Relaxed point defects in C6H4B2N2SeCl6 (C2/c)

Each is one defect in a periodic cell, named by the atoms that it adds and removes. Nearby atoms may have rearranged, and its site needn't be the most stable one. Unless it was free, the lattice is the bulk crystal's, which may come from another functional.

Ga in place of one C atom (B8C23Cl24GaH16N8Se4, charge -1), loosely relaxed in r2SCAN+rVV10:
84
Lattice="1.4527 5.7457 7.7883 -1.4527 5.7457 -7.7883 -14.7851 0 -0.0784" pbc="T T T"
C -1.445 4.743 -6.245
H -1.642 6.858 -6.217
Cl -7.702 5.634 -6.126
C -2.158 5.908 -6.125
C -3.557 5.91 -5.879
Se -10.282 6.642 -5.755
H -4.071 6.863 -5.797
C -4.269 4.748 -5.739
H -5.332 4.748 -5.543
Cl -12.933 5.682 -5.39
B -12.982 7.548 -5.299
Cl -10.018 3.383 -4.063
Cl -13.541 8.117 -3.656
Cl -2.176 3.439 -2.913
H -3.64 5.437 -2.82
Cl -9.85 9.051 -2.579
N -4.605 9.517 -2.561
C -4.55 5.919 -2.494
B -10.585 3.947 -2.422
Ga -4.963 7.74 -2.398
Cl -10.626 5.81 -2.325
N -12.072 3.542 -2.206
C -12.613 2.319 -2.123
H -5.444 4.075 -2.086
C -5.594 5.154 -2.076
Se -13.261 4.895 -1.993
C -14.027 2.35 -1.861
N -14.511 3.599 -1.772
C -6.785 7.962 -1.801
N -7.214 9.208 -1.697
C -6.909 5.546 -1.612
Cl -1.098 5.948 -1.592
H -1.038 1.164 -1.47
B -1.198 4.08 -1.504
C -7.499 6.781 -1.479
H -7.527 4.703 -1.317
Cl -2.119 9.407 -1.288
B -8.635 9.686 -1.318
Cl -9.589 3.24 -1.052
H -8.514 6.818 -1.092
Cl -12.916 8.175 -0.334
Cl -5.735 2.23 -0.228
Cl -1.825 3.518 0.114
Cl -9.082 9.121 0.383
Cl -5.098 8.198 0.77
Cl -12.591 2.462 1.137
B -13.485 7.597 1.304
H -13.713 10.488 1.278
Cl -13.54 5.732 1.382
B -6.155 1.744 1.475
H -6.355 4.657 1.499
N -0.176 8.038 1.614
C -7.413 4.664 1.723
H -7.612 6.78 1.679
C -0.695 9.276 1.681
N -7.606 2.215 1.806
C -8.122 5.832 1.827
Se -1.408 6.719 1.85
C -8.115 3.455 1.894
C -2.112 9.279 1.929
N -2.632 8.043 2.021
Cl -3.994 5.716 2.133
C -9.516 5.84 2.108
C -9.526 3.463 2.166
H -10.032 6.793 2.173
B -4.117 7.579 2.191
N -10.05 2.23 2.255
C -10.225 4.681 2.286
H -11.286 4.686 2.496
Cl -4.978 2.473 2.689
Cl -12.42 8.233 2.666
Cl -1.011 3.765 3.488
Cl -4.81 8.151 3.774
B -1.786 4.332 5.103
Cl -1.827 6.19 5.205
H -9.415 6.814 5.332
H -10.72 4.732 5.544
C -10.479 6.839 5.522
C -11.217 5.692 5.645
Se -4.545 4.837 5.67
C -12.616 5.721 5.901
H -13.16 4.785 5.98
C -13.304 6.896 6.05
Cl -7.194 5.8 6.42

Ga in place of one C atom (B8C23Cl24GaH16N8Se4, charge +1), loosely relaxed in r2SCAN+rVV10:
84
Lattice="1.4527 5.7457 7.7883 -1.4527 5.7457 -7.7883 -14.7851 0 -0.0784" pbc="T T T"
Cl -7.732 5.535 -6.284
Se -10.393 6.557 -5.89
C -4.505 4.315 -5.613
B -13.075 7.485 -5.457
Cl -13.014 5.616 -5.419
C -4.038 5.506 -5.193
H -4.786 6.282 -5.039
Ga -2.122 5.706 -4.845
Cl -10.015 3.522 -4.25
H -1.235 6.775 -4.233
Cl -13.57 8.165 -3.823
Cl -2.251 3.785 -2.997
Cl -2.185 9.136 -2.944
Cl -9.809 9.121 -2.828
B -10.523 4.06 -2.579
C -12.582 2.447 -2.398
Cl -10.587 5.926 -2.441
N -12.013 3.658 -2.337
H -3.483 6.986 -2.289
C -14.008 2.485 -2.216
H -4.694 4.853 -2.126
C -4.554 6.976 -2.14
N -4.83 9.453 -2.062
N -14.47 3.721 -1.953
Se -13.173 4.999 -1.991
C -5.243 5.786 -2.036
C -5.283 8.165 -2.02
C -6.64 5.732 -1.803
C -6.703 8.109 -1.779
H -7.13 4.767 -1.727
C -7.377 6.878 -1.659
N -7.28 9.317 -1.686
B -1.124 4.173 -1.515
H -8.44 6.858 -1.462
B -8.79 9.716 -1.449
Cl -9.461 3.354 -1.264
Cl -1.068 6.012 -1.341
Cl -13.153 7.948 -0.461
Cl -5.659 2.25 -0.225
Cl -1.745 3.308 -0.051
Cl -0.483 11.079 0.105
Cl -9.313 9.131 0.182
Cl -12.703 2.298 0.969
B -13.516 7.378 1.238
Cl -5.257 7.722 1.187
B -6.223 1.658 1.417
H -6.396 4.545 1.381
Cl -13.536 5.512 1.38
H -13.714 9.986 1.419
N -7.693 2.108 1.646
C -7.463 4.558 1.562
H -7.639 6.673 1.572
C 0.003 10.156 1.564
C -8.186 3.355 1.704
C -8.166 5.73 1.668
N -0.212 7.742 1.689
C -0.777 8.936 1.704
C -9.604 3.38 1.947
C -9.567 5.753 1.906
Se -1.361 6.349 2.041
H -10.07 6.712 1.982
C -2.193 8.905 1.996
H -4.114 9.882 2.036
N -10.14 2.156 2.059
C -10.294 4.603 2.051
H -11.357 4.616 2.241
N -2.643 7.667 2.159
Cl -12.32 8.096 2.426
B -4.093 7.212 2.52
Cl -3.984 5.348 2.572
Cl -5.192 2.307 2.789
Cl -4.587 7.883 4.151
H -10.755 4.883 4.893
H -13.209 4.982 4.991
C -11.232 5.843 5.057
C -12.649 5.899 5.135
H -9.388 6.947 5.054
C -10.464 6.971 5.159
C -13.318 7.063 5.409
B -2.061 4.286 5.477
H 0.392 7.099 5.579
Cl -1.927 5.989 5.828
Se -4.729 4.978 5.95
Cl -7.223 5.86 6.273

Ga in place of one C atom (B8C23Cl24GaH16N8Se4, charge +3), relaxed in r2SCAN+rVV10:
84
Lattice="1.4527 5.7457 7.7883 -1.4527 5.7457 -7.7883 -14.7851 0 -0.0784" pbc="T T T"
Ga -1.971 5.97 -7.262
C -3.814 5.863 -6.662
Cl -7.542 5.695 -6.318
C -4.201 4.719 -6.057
Se -9.986 6.585 -5.765
H -5.191 4.65 -5.607
Cl -12.946 5.716 -5.366
B -12.542 7.339 -4.861
Cl -10.151 3.198 -3.965
Cl -13.546 8.193 -3.745
Cl -2.383 3.431 -2.802
H -3.54 6.922 -2.582
Cl -9.86 9.07 -2.539
B -10.642 3.828 -2.343
H -4.772 4.798 -2.263
Cl -10.773 5.716 -2.342
C -4.588 6.913 -2.31
N -4.802 9.367 -2.257
N -12.148 3.408 -2.059
C -5.281 5.747 -2.13
C -5.292 8.125 -2.134
C -12.723 2.202 -1.952
Se -13.305 4.784 -1.915
C -14.148 2.261 -1.797
C -6.663 5.732 -1.775
C -6.695 8.108 -1.786
N -14.62 3.511 -1.744
N -7.222 9.335 -1.679
H -7.158 4.774 -1.645
C -7.377 6.889 -1.594
B -1.277 4.052 -1.518
Cl -1.168 5.876 -1.467
Cl -2.147 9.122 -1.388
H -8.424 6.884 -1.318
B -8.682 9.771 -1.314
Cl -9.603 3.287 -0.957
Cl -5.594 2.37 -0.337
Cl -12.83 7.435 -0.127
Cl -1.926 3.461 0.212
Cl -9.077 9.26 0.394
H -13.428 9.735 0.804
H -0.592 2.854 0.863
Cl -5.129 8.279 1.035
C -14.465 10.019 0.959
H -3.065 0.946 1.113
Cl -14.211 2.014 1.313
B -5.975 1.833 1.357
H -6.292 4.687 1.363
C -0.539 9.064 1.526
B -13.453 7.203 1.576
N -7.447 2.239 1.739
C -7.332 4.677 1.666
H -7.58 6.79 1.691
C -8.055 5.826 1.843
N -0.13 7.774 1.774
C -1.972 9.243 1.8
C -7.997 3.45 1.878
Cl -13.646 5.399 2.009
N -2.562 8.104 2.149
C -9.432 5.783 2.201
C -9.385 3.408 2.272
Se -1.429 6.644 2.259
H -9.971 6.721 2.295
N -9.84 2.132 2.403
C -10.104 4.602 2.419
Cl -3.987 5.833 2.377
B -4.093 7.729 2.412
Cl -4.822 2.48 2.604
H -11.154 4.595 2.677
Cl -12.395 8.073 2.794
Cl -1.486 3.484 3.494
Cl -4.612 8.337 4.032
B -1.905 4.042 5.175
Cl -1.913 5.932 5.28
H -9.51 6.677 5.67
H -10.826 4.591 5.804
H -13.319 4.673 5.814
Se -4.602 4.931 5.791
C -11.33 5.552 5.849
C -10.59 6.703 5.781
C -12.751 5.597 5.911
C -13.46 6.797 6.036
H 0.247 6.831 5.962
Cl -7.149 5.892 6.328

Ga in place of one C atom (B8C23Cl24GaH16N8Se4, atomic moments summing to 0.5 μB), loosely relaxed in r2SCAN+rVV10:
84
Lattice="1.4527 5.7457 7.7883 -1.4527 5.7457 -7.7883 -14.7851 0 -0.0784" pbc="T T T"
H -1.785 6.796 -6.297
C -1.55 4.687 -6.2
Cl -7.759 5.604 -6.21
C -2.283 5.842 -6.155
C -3.687 5.832 -5.914
H -4.219 6.779 -5.899
Se -10.341 6.637 -5.782
C -4.377 4.669 -5.69
H -5.441 4.661 -5.492
Cl -12.973 5.682 -5.364
B -13.026 7.548 -5.301
Cl -10.095 3.421 -4.14
Cl -13.552 8.128 -3.649
H -2.793 6.569 -3.373
Cl -2.257 3.459 -2.708
Cl -9.717 9.039 -2.72
Ga -4.114 6.542 -2.644
B -10.583 3.944 -2.459
Cl -10.624 5.806 -2.311
N -4.713 9.433 -2.274
N -12.062 3.517 -2.194
C -5.148 8.199 -2.227
C -12.594 2.289 -2.132
H -5.197 4.17 -2.131
C -5.415 5.231 -2.121
Se -13.258 4.843 -1.885
C -6.541 8.118 -1.886
C -14.002 2.293 -1.828
C -6.705 5.601 -1.789
N -14.496 3.531 -1.679
C -7.244 6.898 -1.689
N -7.125 9.324 -1.729
H -7.418 4.807 -1.563
H -0.991 1.091 -1.404
H -8.285 6.982 -1.399
B -8.606 9.689 -1.401
B -1.18 3.982 -1.317
Cl -2.158 9.116 -1.253
Cl -1.083 5.85 -1.249
Cl -9.518 3.228 -1.148
Cl -13.052 8.055 -0.257
Cl -5.722 2.249 -0.246
Cl -1.755 3.323 0.281
Cl -9.075 9.075 0.261
Cl -5.181 8.097 0.963
Cl -12.658 2.444 1.15
H -13.815 10.439 1.324
B -6.197 1.716 1.433
H -6.388 4.628 1.382
B -13.549 7.547 1.43
C -7.445 4.642 1.614
Cl -13.609 5.685 1.59
H -7.627 6.759 1.593
N -7.654 2.195 1.734
C -8.145 5.814 1.732
C -8.155 3.437 1.803
N -0.242 7.987 1.769
C -0.78 9.216 1.793
C -9.537 5.834 2.031
C -2.197 9.207 2.048
C -9.565 3.459 2.096
Se -1.451 6.661 2.056
H -10.043 6.792 2.11
N -10.094 2.232 2.217
C -10.254 4.682 2.219
N -2.699 7.971 2.19
Cl -4.056 5.632 2.326
H -11.311 4.696 2.446
B -4.18 7.496 2.383
Cl -5.048 2.39 2.705
Cl -12.445 8.253 2.714
Cl -1.255 3.697 3.58
Cl -4.849 8.078 3.976
H -9.403 6.811 5.227
B -1.788 4.158 5.267
H -10.678 4.705 5.455
Cl -1.843 6.004 5.488
C -10.459 6.816 5.462
C -11.179 5.659 5.589
Se -4.526 4.984 5.851
C -12.57 5.666 5.89
H -13.094 4.718 5.973
C -13.266 6.831 6.077
Cl -7.192 5.81 6.354

Ga in place of one C atom (B8C23Cl24GaH16N8Se4, charge +2, atomic moments summing to 0.6 μB), loosely relaxed in r2SCAN+rVV10:
84
Lattice="1.4527 5.7457 7.7883 -1.4527 5.7457 -7.7883 -14.7851 0 -0.0784" pbc="T T T"
Ga -1.927 5.999 -7.111
C -3.777 5.892 -6.606
Cl -7.542 5.709 -6.266
C -4.166 4.715 -6.078
H -5.168 4.617 -5.667
Se -9.994 6.601 -5.736
Cl -12.949 5.728 -5.348
B -12.552 7.352 -4.84
Cl -10.119 3.183 -3.933
Cl -13.552 8.208 -3.728
Cl -2.411 3.39 -2.824
H -3.567 6.857 -2.59
Cl -9.86 9.048 -2.52
B -10.654 3.822 -2.323
H -4.813 4.742 -2.282
Cl -10.743 5.703 -2.332
C -4.613 6.853 -2.316
N -4.8 9.301 -2.214
N -12.162 3.415 -2.074
C -5.316 5.692 -2.143
C -5.309 8.064 -2.123
C -12.738 2.207 -1.987
C -14.165 2.269 -1.853
Se -13.321 4.795 -1.924
N -14.634 3.521 -1.801
C -6.697 5.686 -1.79
C -6.71 8.06 -1.781
H -7.201 4.731 -1.668
N -7.224 9.292 -1.657
B -1.291 4.059 -1.586
Cl -1.172 5.879 -1.586
C -7.403 6.844 -1.602
Cl -2.15 9.002 -1.36
H -8.45 6.846 -1.328
B -8.675 9.736 -1.289
Cl -9.639 3.25 -0.922
Cl -5.635 2.354 -0.332
Cl -12.778 7.543 -0.218
Cl -1.929 3.505 0.178
Cl -9.071 9.222 0.421
H -0.592 2.939 0.812
H -13.364 9.827 0.89
Cl -5.131 8.278 1.021
C -14.406 10.085 1.027
H -3.034 0.969 1.184
Cl -14.163 2.138 1.251
B -5.984 1.846 1.377
H -6.3 4.705 1.383
B -13.425 7.245 1.475
C -0.498 9.075 1.51
C -7.34 4.692 1.682
H -7.588 6.802 1.704
N -0.087 7.795 1.69
N -7.455 2.254 1.765
Cl -13.578 5.41 1.815
C -1.932 9.232 1.757
C -8.006 3.465 1.899
C -8.065 5.839 1.857
Se -1.412 6.627 2.119
N -2.529 8.087 2.062
C -9.441 5.796 2.217
C -9.395 3.423 2.294
H -9.985 6.732 2.307
N -9.848 2.148 2.428
C -10.114 4.616 2.44
B -4.046 7.736 2.383
Cl -4.033 5.859 2.454
Cl -4.825 2.522 2.6
H -11.165 4.613 2.696
Cl -12.346 8.043 2.743
Cl -1.484 3.514 3.534
Cl -4.513 8.433 3.998
B -1.896 4.002 5.249
Cl -1.932 5.861 5.453
H -9.533 6.67 5.665
H -10.866 4.598 5.822
C -11.363 5.564 5.847
C -10.613 6.706 5.763
H -13.358 4.69 5.867
Se -4.566 4.871 5.858
C -12.787 5.616 5.916
C -13.479 6.817 5.995
H 0.222 6.85 5.988
Cl -7.166 5.856 6.366
